Relaxed crystal structures

Mo3S7 (Cmcm), relaxed in r2SCAN+rVV10:
{"group": "Cmcm", "cell": {"a": 9.518, "b": 5.505, "c": 15.243}, "sites": [["Mo", "4c", 0, 0.1986, 0.25], ["Mo", "8g", 0.1649, 0.6965, 0.25], ["S", "4a", 0, 0, 0], ["S", "8f", 0, 0.4707, 0.6474], ["S", "16h", 0.1658, 0.0298, 0.1479]]}

Mo3S7 (C2), relaxed in r2SCAN+rVV10:
{"group": "C2", "cell": {"a": 5.483, "b": 9.532, "c": 29.734, "beta": 89.98}, "sites": [["Mo", "4c", 0.3338, 0, 0.1861], ["Mo", "4c", 0.3331, 0.3335, 0.1862], ["Mo", "4c", 0.3337, 0.6664, 0.1862], ["Mo", "4c", 0.6666, 0, 0.3954], ["Mo", "4c", 0.6666, 0.3333, 0.3954], ["Mo", "4c", 0.6666, 0.6667, 0.3954], ["S", "4c", 0.6674, 0.0003, 0.1337], ["S", "4c", 0.6667, 0.3328, 0.1341], ["S", "4c", 0.6673, 0.667, 0.1338], ["S", "4c", 0.6667, 0, 0.2385], ["S", "4c", 0.667, 0.3334, 0.2385], ["S", "4c", 0.6672, 0.6665, 0.2385], ["S", "4c", 0.3331, 0, 0.3431], ["S", "4c", 0.3331, 0.3333, 0.3431], ["S", "4c", 0.3331, 0.6667, 0.3431], ["S", "4c", 0.3329, 0, 0.4478], ["S", "4c", 0.3329, 0.3333, 0.4478], ["S", "4c", 0.3329, 0.6667, 0.4478], ["S", "4c", 0.1186, -0.0069, 0.0265], ["S", "4c", 0.3825, 0.8364, 0.0267]]}

Mo3S7 (Cm), relaxed in r2SCAN+rVV10:
{"group": "Cm", "cell": {"a": 10.987, "b": 12.694, "c": 22.833, "beta": 94.19}, "sites": [["Mo", "2a", 0.1667, 0, 0.2278], ["Mo", "2a", 0.6664, 0, 0.2277], ["Mo", "4b", 0.1666, 0.2501, 0.2279], ["Mo", "4b", 0.4167, 0.125, 0.2277], ["Mo", "4b", 0.4166, 0.3751, 0.228], ["Mo", "2a", 0.3747, 0, 0.5011], ["Mo", "2a", 0.8747, 0, 0.501], ["Mo", "4b", 0.3747, 0.25, 0.5011], ["Mo", "4b", 0.6247, 0.125, 0.5011], ["Mo", "4b", 0.6247, 0.375, 0.5011], ["Mo", "2a", 0.2495, 0, 0.7744], ["Mo", "2a", 0.7499, 0, 0.7746], ["Mo", "4b", 0.2494, 0.2501, 0.774], ["Mo", "4b", 0.4995, 0.1248, 0.7743], ["Mo", "4b", 0.4997, 0.3749, 0.7743], ["S", "2a", 0.3231, 0, 0.1594], ["S", "2a", 0.8228, 0, 0.1595], ["S", "4b", 0.323, 0.2502, 0.1596], ["S", "4b", 0.5729, 0.1251, 0.1592], ["S", "4b", 0.5727, 0.3749, 0.1599], ["S", "2a", 0.3438, 0, 0.2961], ["S", "2a", 0.8433, 0, 0.2962], ["S", "4b", 0.3437, 0.2499, 0.2962], ["S", "4b", 0.5936, 0.1249, 0.2961], ["S", "4b", 0.5938, 0.3751, 0.2963], ["S", "2a", 0.1977, 0, 0.4327], ["S", "2a", 0.6977, 0, 0.4327], ["S", "4b", 0.1977, 0.25, 0.4327], ["S", "4b", 0.4477, 0.125, 0.4327], ["S", "4b", 0.4477, 0.375, 0.4327], ["S", "2a", 0.2184, 0, 0.5694], ["S", "2a", 0.7184, 0, 0.5694], ["S", "4b", 0.2184, 0.25, 0.5694], ["S", "4b", 0.4684, 0.125, 0.5694], ["S", "4b", 0.4684, 0.375, 0.5694], ["S", "2a", 0.4058, 0, 0.706], ["S", "2a", 0.9059, 0, 0.706], ["S", "4b", 0.406, 0.2499, 0.7058], ["S", "4b", 0.6559, 0.1245, 0.706], ["S", "4b", 0.6558, 0.3751, 0.7058], ["S", "2a", 0.4266, 0, 0.8428], ["S", "2a", 0.9277, 0, 0.8425], ["S", "4b", 0.4257, 0.2497, 0.8423], ["S", "4b", 0.6767, 0.1252, 0.8429], ["S", "4b", 0.6768, 0.3745, 0.8425], ["S", "2a", 0.2574, 0, -0.021], ["S", "4b", 0.2007, 0.1312, 1.0218], ["S", "4b", 0.0404, 0.1846, -0.0203], ["S", "4b", 0.8935, 0.1316, 1.0227], ["S", "2a", 0.8203, 0, -0.0184]]}

Mo3S7 (Cmcm), relaxed in r2SCAN+rVV10:
{"group": "Cmcm", "cell": {"a": 3.152, "b": 23.373, "c": 11.16}, "sites": [["Mo", "4c", 0, 0.0428, 0.25], ["Mo", "4c", 0, 0.2736, 0.25], ["Mo", "4c", 0, 0.663, 0.25], ["S", "4c", 0, 0.4668, 0.25], ["S", "8f", 0, 0.1612, 0.6572], ["S", "8f", 0, 0.2013, 0.1057], ["S", "8f", 0, 0.4167, 0.6088]]}

Mo3S7 (C2), relaxed in r2SCAN+rVV10:
{"group": "C2", "cell": {"a": 10.998, "b": 6.354, "c": 44.716, "beta": 90.56}, "sites": [["Mo", "4c", 0.32, 0, 0.1527], ["Mo", "4c", 0.3198, 0.5, 0.1523], ["Mo", "4c", 0.0698, 0.2502, 0.1523], ["Mo", "4c", 0.0698, 0.7503, 0.1523], ["Mo", "4c", 0.1586, 0.0002, 0.2915], ["Mo", "4c", 0.1586, 0.5002, 0.2915], ["Mo", "4c", 0.4086, 0.2502, 0.2915], ["Mo", "4c", 0.4086, 0.7502, 0.2915], ["Mo", "4c", 0.3306, 0.0002, 0.4305], ["Mo", "4c", 0.3306, 0.5002, 0.4305], ["Mo", "4c", 0.0806, 0.2502, 0.4305], ["Mo", "4c", 0.0806, 0.7502, 0.4305], ["S", "4c", 0.153, 0.0006, 0.1178], ["S", "4c", 0.1516, 0.5003, 0.1174], ["S", "4c", 0.4013, 0.2487, 0.1177], ["S", "4c", 0.4013, 0.751, 0.1176], ["S", "4c", 0.1542, 0.0003, 0.1872], ["S", "4c", 0.1545, 0.5003, 0.1871], ["S", "4c", 0.4048, 0.2508, 0.1872], ["S", "4c", 0.4047, 0.7492, 0.1872], ["S", "4c", 0.3239, 0.0002, 0.2567], ["S", "4c", 0.3239, 0.5002, 0.2567], ["S", "4c", 0.0739, 0.2502, 0.2567], ["S", "4c", 0.0739, 0.7501, 0.2567], ["S", "4c", 0.3266, 0.0002, 0.3263], ["S", "4c", 0.3267, 0.5002, 0.3263], ["S", "4c", 0.0766, 0.2501, 0.3263], ["S", "4c", 0.0766, 0.7502, 0.3263], ["S", "4c", 0.1626, 0.0002, 0.3957], ["S", "4c", 0.1626, 0.5002, 0.3957], ["S", "4c", 0.4126, 0.2502, 0.3957], ["S", "4c", 0.4126, 0.7502, 0.3957], ["S", "4c", 0.1653, 0.0002, 0.4653], ["S", "4c", 0.1653, 0.5002, 0.4653], ["S", "4c", 0.4153, 0.2502, 0.4653], ["S", "4c", 0.4153, 0.7502, 0.4653], ["S", "4c", 0.0018, 0.0076, 0.0522], ["S", "4c", 0.2122, -0.0113, 0.0003], ["S", "4c", 0.1496, 0.8399, 0.0378], ["S", "4c", 0.8495, 0.848, 0.0384]]}

Mo3S7 (P-1), relaxed in r2SCAN+rVV10:
{"group": "P-1", "cell": {"a": 5.484, "b": 5.498, "c": 58.597, "alpha": 90.45, "beta": 90.62, "gamma": 119.9}, "sites": [["Mo", "2i", 0.7559, 0.7643, 0.1285], ["Mo", "2i", 0.4219, 0.0968, 0.1284], ["Mo", "2i", 0.0892, 0.4302, 0.1284], ["Mo", "2i", 0.111, 0.1171, 0.2346], ["Mo", "2i", 0.4443, 0.7838, 0.2346], ["Mo", "2i", 0.7777, 0.4505, 0.2346], ["Mo", "2i", 0.7995, 0.8036, 0.3408], ["Mo", "2i", 0.4662, 0.1369, 0.3408], ["Mo", "2i", 0.1329, 0.4702, 0.3408], ["Mo", "2i", 0.1555, 0.1568, 0.4469], ["Mo", "2i", 0.4889, 0.8234, 0.4469], ["Mo", "2i", 0.8222, 0.4901, 0.4469], ["S", "2i", 0.0831, 0.0916, 0.1018], ["S", "2i", 0.4167, 0.7583, 0.1018], ["S", "2i", 0.75, 0.4265, 0.102], ["S", "2i", 0.0947, 0.1023, 0.155], ["S", "2i", 0.4273, 0.7687, 0.155], ["S", "2i", 0.7609, 0.4351, 0.155], ["S", "2i", 0.7723, 0.7789, 0.2081], ["S", "2i", 0.439, 0.1122, 0.2081], ["S", "2i", 0.1057, 0.4455, 0.2081], ["S", "2i", 0.7834, 0.7888, 0.2612], ["S", "2i", 0.4501, 0.1221, 0.2612], ["S", "2i", 0.1167, 0.4554, 0.2612], ["S", "2i", 0.1271, 0.1319, 0.3142], ["S", "2i", 0.4605, 0.7986, 0.3142], ["S", "2i", 0.7938, 0.4653, 0.3142], ["S", "2i", 0.1382, 0.1418, 0.3673], ["S", "2i", 0.4715, 0.8085, 0.3673], ["S", "2i", 0.8049, 0.4752, 0.3673], ["S", "2i", 0.8169, 0.8185, 0.4204], ["S", "2i", 0.4835, 0.1518, 0.4204], ["S", "2i", 0.1502, 0.4852, 0.4204], ["S", "2i", 0.8279, 0.8284, 0.4735], ["S", "2i", 0.4946, 0.1617, 0.4735], ["S", "2i", 0.1613, 0.4951, 0.4735], ["S", "2i", 0.2033, 0.4162, 0.0212], ["S", "2i", 0.3031, 0.1006, 0.0207], ["S", "2i", 0.5485, 0.0991, 0.0474], ["S", "2i", 0.9642, 0.416, 0.048]]}

Mo3S7 (P1), relaxed in r2SCAN+rVV10:
{"group": "P1", "cell": {"a": 6.346, "b": 8.391, "c": 30.624, "alpha": 89.44, "beta": 91.6, "gamma": 79.08}, "sites": [["Mo", "1a", 0.9444, 0.2222, 0.1974], ["Mo", "1a", 0.4445, 0.2222, 0.1975], ["Mo", "1a", 0.1109, 0.5561, 0.1976], ["Mo", "1a", 0.611, 0.5555, 0.1974], ["Mo", "1a", 0.2781, 0.8886, 0.1976], ["Mo", "1a", 0.7771, 0.8887, 0.1976], ["Mo", "1a", 0.0301, -0.0116, 0.4008], ["Mo", "1a", 0.5301, -0.0116, 0.4008], ["Mo", "1a", 0.1968, 0.3218, 0.4008], ["Mo", "1a", 0.6968, 0.3218, 0.4008], ["Mo", "1a", 0.3635, 0.6551, 0.4008], ["Mo", "1a", 0.8635, 0.6551, 0.4008], ["Mo", "1a", 1.0048, 0.1991, 0.604], ["Mo", "1a", 0.5048, 0.1991, 0.604], ["Mo", "1a", 0.1714, 0.5324, 0.604], ["Mo", "1a", 0.6714, 0.5324, 0.604], ["Mo", "1a", 0.3381, 0.8657, 0.604], ["Mo", "1a", 0.8381, 0.8657, 0.604], ["Mo", "1a", 0.0905, -0.0346, 0.8073], ["Mo", "1a", 0.5908, -0.035, 0.8073], ["Mo", "1a", 0.2569, 0.2985, 0.8073], ["Mo", "1a", 0.7574, 0.2988, 0.8073], ["Mo", "1a", 0.4239, 0.6319, 0.8073], ["Mo", "1a", 0.924, 0.632, 0.8071], ["S", "1a", -0.0074, 0.0013, 0.1471], ["S", "1a", 0.492, 0.0028, 0.1465], ["S", "1a", 0.1593, 0.3376, 0.1469], ["S", "1a", 0.659, 0.3363, 0.1465], ["S", "1a", 0.3256, 0.6696, 0.1466], ["S", "1a", 0.8256, 0.6697, 0.1465], ["S", "1a", 0.0073, -0.0029, 0.2484], ["S", "1a", 0.5073, -0.0026, 0.2484], ["S", "1a", 0.1741, 0.3304, 0.2483], ["S", "1a", 0.6743, 0.3303, 0.2483], ["S", "1a", 0.3412, 0.6636, 0.2484], ["S", "1a", 0.8403, 0.6637, 0.2484], ["S", "1a", 0.967, 0.2136, 0.35], ["S", "1a", 0.467, 0.2136, 0.35], ["S", "1a", 0.1337, 0.5469, 0.35], ["S", "1a", 0.6337, 0.5469, 0.35], ["S", "1a", 0.3003, 0.8802, 0.35], ["S", "1a", 0.8003, 0.8802, 0.35], ["S", "1a", 0.9821, 0.2078, 0.4516], ["S", "1a", 0.4821, 0.2078, 0.4516], ["S", "1a", 0.1488, 0.5411, 0.4516], ["S", "1a", 0.6488, 0.5411, 0.4516], ["S", "1a", 0.3155, 0.8744, 0.4516], ["S", "1a", 0.8155, 0.8744, 0.4516], ["S", "1a", 0.0528, -0.0203, 0.5532], ["S", "1a", 0.5528, -0.0203, 0.5532], ["S", "1a", 0.2194, 0.3131, 0.5532], ["S", "1a", 0.7194, 0.3131, 0.5532], ["S", "1a", 0.3861, 0.6464, 0.5532], ["S", "1a", 0.8861, 0.6464, 0.5532], ["S", "1a", 0.0679, -0.0261, 0.6548], ["S", "1a", 0.5679, -0.0261, 0.6548], ["S", "1a", 0.2345, 0.3073, 0.6548], ["S", "1a", 0.7345, 0.3073, 0.6548], ["S", "1a", 0.4012, 0.6406, 0.6548], ["S", "1a", 0.9012, 0.6406, 0.6548], ["S", "1a", 1.0274, 0.1904, 0.7564], ["S", "1a", 0.5275, 0.1903, 0.7564], ["S", "1a", 0.1945, 0.5236, 0.7564], ["S", "1a", 0.6939, 0.5238, 0.7564], ["S", "1a", 0.3607, 0.8571, 0.7565], ["S", "1a", 0.8609, 0.8574, 0.7564], ["S", "1a", 1.0422, 0.1847, 0.8583], ["S", "1a", 0.5428, 0.1847, 0.8578], ["S", "1a", 0.2085, 0.518, 0.8581], ["S", "1a", 0.7099, 0.5185, 0.8581], ["S", "1a", 0.3757, 0.8512, 0.8582], ["S", "1a", 0.8764, 0.8508, 0.8581], ["S", "1a", 0.9982, 0.1903, 0.0569], ["S", "1a", 0.9351, 0.3965, 0.0182], ["S", "1a", 1.0409, -0.0157, 0.0198], ["S", "1a", 0.6079, 0.4754, 0.0145], ["S", "1a", 0.7582, 0.8988, 0.0167], ["S", "1a", 0.4972, 0.391, 0.9572], ["S", "1a", 0.6022, -0.0193, 0.9588], ["S", "1a", 0.376, 0.1853, 0.9703]]}

Mo3S7 (P-1), relaxed in r2SCAN+rVV10:
{"group": "P-1", "cell": {"a": 5.507, "b": 5.495, "c": 29.611, "alpha": 87.42, "beta": 91.16, "gamma": 59.94}, "sites": [["Mo", "2i", 0.0327, 0.2918, 0.1052], ["Mo", "2i", 0.0992, 0.2078, 0.317], ["Mo", "2i", 0.235, 0.124, 0.683], ["Mo", "2i", 0.3007, 0.0415, 0.8948], ["Mo", "2i", 0.366, 0.6252, 0.1052], ["Mo", "2i", 0.4312, 0.5419, 0.3172], ["S", "2i", 0.0167, 0.646, 0.0525], ["S", "2i", 0.0489, 0.6043, 0.1578], ["S", "2i", 0.0824, 0.8958, 0.2644], ["S", "2i", 0.1135, 0.8548, 0.3698], ["S", "2i", 0.2179, 0.4789, 0.6307], ["S", "2i", 0.1918, 0.3106, 0.512], ["S", "2i", 0.2513, 0.4374, 0.7355], ["S", "2i", 0.2844, 0.729, 0.8422], ["S", "2i", 0.3167, 0.6873, 0.9475], ["S", "2i", 0.35, 0.9794, 0.0525], ["S", "2i", 0.3823, 0.9377, 0.1578], ["S", "2i", 0.4154, 0.2297, 0.2644], ["S", "2i", 0.4479, 0.1871, 0.37], ["S", "2i", 0.5793, 0.5241, 0.4681]]}
